Relaxed structures: I4/mmm In(101) on Fm-3m VH2(111)

7 cells of In(101) on 9 of VH2(111), with [3-1-3] along [10-1]; the film is strained by +1.4% and +0.8% in the plane and −1.7% along its normal. The learned potential PET-MAD placed the film on the substrate, for up to three pairs of terminations. DFT then relaxed up to 6 Å on each side of the interface, with the rest of the substrate held and the rest of the film rigid, and the same atoms of each slab alone.

The interface (H72In35V36), relaxed in r2SCAN+rVV10:
143
Lattice="8.8708 0 0 -4.4354 7.6824 0 0 0 34.56" pbc="T T F"
H 0 1.697 6.779
H 2.957 1.697 6.779
H 5.914 1.697 6.779
H -1.478 4.258 6.779
H 1.479 4.258 6.779
H 4.436 4.258 6.779
H -2.957 6.819 6.779
H 0 6.819 6.779
H 2.957 6.819 6.779
V 1.48 2.552 7.547
V 4.437 2.552 7.547
V 7.393 2.552 7.547
V 0.001 5.113 7.547
V 2.958 5.113 7.547
V 5.915 5.113 7.547
V -1.477 7.674 7.547
V 1.48 7.674 7.547
V 4.436 7.674 7.547
H 1.477 0.845 8.073
H 4.434 0.845 8.073
H 7.391 0.845 8.073
H -0.001 3.406 8.073
H 2.956 3.406 8.073
H 5.913 3.406 8.073
H -1.48 5.967 8.073
H 1.477 5.967 8.073
H 4.434 5.967 8.073
H 1.477 2.558 9.287
H 4.434 2.558 9.287
H 7.391 2.558 9.287
H -0.002 5.119 9.287
H 2.955 5.119 9.287
H 5.912 5.119 9.287
H -1.48 7.68 9.287
H 1.477 7.68 9.287
H 4.434 7.68 9.287
V 1.476 0.852 9.895
V 4.433 0.852 9.895
V 7.39 0.852 9.895
V -0.002 3.413 9.895
V 2.954 3.413 9.895
V 5.911 3.413 9.895
V -1.481 5.974 9.895
V 1.476 5.974 9.895
V 4.433 5.974 9.895
H -0.002 1.705 10.486
H 2.954 1.705 10.486
H 5.911 1.705 10.486
H -1.481 4.265 10.486
H 1.476 4.265 10.486
H 4.433 4.265 10.486
H -2.959 6.826 10.486
H -0.002 6.826 10.486
H 2.954 6.826 10.486
H 1.479 0.849 11.705
H 4.438 0.854 11.703
H 7.398 0.851 11.705
H 0.002 3.405 11.699
H 2.963 3.404 11.704
H 5.911 3.412 11.703
H -1.483 5.977 11.699
H 1.486 5.974 11.699
H 4.44 5.974 11.705
V 0.004 1.698 12.31
V 2.955 1.697 12.308
V 5.918 1.705 12.304
V -1.481 4.267 12.292
V 1.484 4.26 12.293
V 4.435 4.268 12.307
V -2.961 6.832 12.312
V -0.001 6.829 12.292
V 2.967 6.829 12.307
H -1.476 2.561 12.892
H 1.478 2.554 12.891
H 4.434 2.557 12.886
H -2.958 5.125 12.888
H 0.002 5.12 12.85
H 2.957 5.119 12.89
H -4.433 7.681 12.938
H -1.479 7.678 12.902
H 1.484 7.678 12.882
H -0.006 1.69 14.104
H 2.951 1.695 14.113
H 5.928 1.702 14.106
H -1.473 4.27 14.095
H 1.491 4.257 14.095
H 4.444 4.268 14.109
H -2.967 6.841 14.107
H 0.008 6.833 14.096
H 2.978 6.825 14.099
V 0.017 5.123 14.621
V -1.471 2.571 14.679
V 1.463 2.554 14.672
V 4.44 2.55 14.657
V -2.942 5.133 14.667
V 2.963 5.115 14.673
V -1.473 7.668 14.688
V 1.494 7.67 14.659
V 4.429 7.68 14.75
H 2.957 3.398 15.234
H 5.912 3.421 15.23
H 4.459 0.841 15.258
H 0.002 3.458 15.324
H -1.432 5.948 15.324
H 1.46 5.955 15.319
H 1.511 0.865 15.366
H 7.354 0.879 15.359
H 4.439 5.928 15.358
In 0.118 1.977 17.242
In 6.119 3.349 17.349
In -2.955 6.609 17.256
In 2.674 6.919 17.257
In 4.113 0.826 17.401
In 2.835 3.717 17.354
In -0.069 5.253 17.53
In 6.064 1.067 19.937
In -4.148 7.664 19.92
In 2.829 2.121 20.085
In -0.312 3.206 20.117
In 5.369 4.405 20.102
In 2.235 5.442 20.058
In -0.974 6.548 20.181
In 2.423 0.189 22.8
In 8.125 1.287 22.8
In 4.957 2.384 22.8
In 1.789 3.482 22.8
In -1.379 4.579 22.8
In 4.323 5.677 22.8
In 1.155 6.774 22.8
In 4.309 0.548 25.378
In 1.141 1.646 25.378
In 6.843 2.743 25.378
In 3.675 3.841 25.378
In 0.507 4.938 25.378
In -2.661 6.036 25.378
In 3.042 7.133 25.378
In 6.19 0.915 28.058
In 3.022 2.013 28.058
In -0.146 3.11 28.058
In 5.557 4.208 28.058
In 2.389 5.305 28.058
In -0.78 6.403 28.058
In -3.948 7.5 28.058

The strained slab of I4/mmm In(101) alone (In35), relaxed in r2SCAN+rVV10:
35
Lattice="8.8708 0 0 -4.4354 7.6824 0 0 0 24" pbc="T T F"
In 6.853 0.032 6.704
In 3.685 1.129 6.704
In 0.516 2.227 6.704
In 6.219 3.324 6.704
In 3.051 4.422 6.704
In -0.117 5.519 6.704
In -3.285 6.617 6.704
In 0.052 0.24 9.365
In 5.755 1.337 9.365
In 2.587 2.435 9.365
In -0.581 3.532 9.365
In 5.121 4.63 9.365
In 1.953 5.727 9.365
In -1.215 6.824 9.365
In 2.023 0.5 11.985
In 7.725 1.598 11.985
In 4.557 2.695 11.985
In 1.389 3.793 11.985
In -1.779 4.89 11.985
In 3.924 5.988 11.985
In 0.755 7.085 11.985
In 3.909 0.859 14.564
In 0.741 1.957 14.564
In 6.444 3.054 14.564
In 3.275 4.152 14.564
In 0.107 5.249 14.564
In -3.061 6.347 14.564
In 2.642 7.444 14.564
In 0.088 0.129 17.243
In 5.79 1.226 17.243
In 2.622 2.324 17.243
In -0.546 3.421 17.243
In 5.157 4.519 17.243
In 1.989 5.616 17.243
In -1.18 6.714 17.243
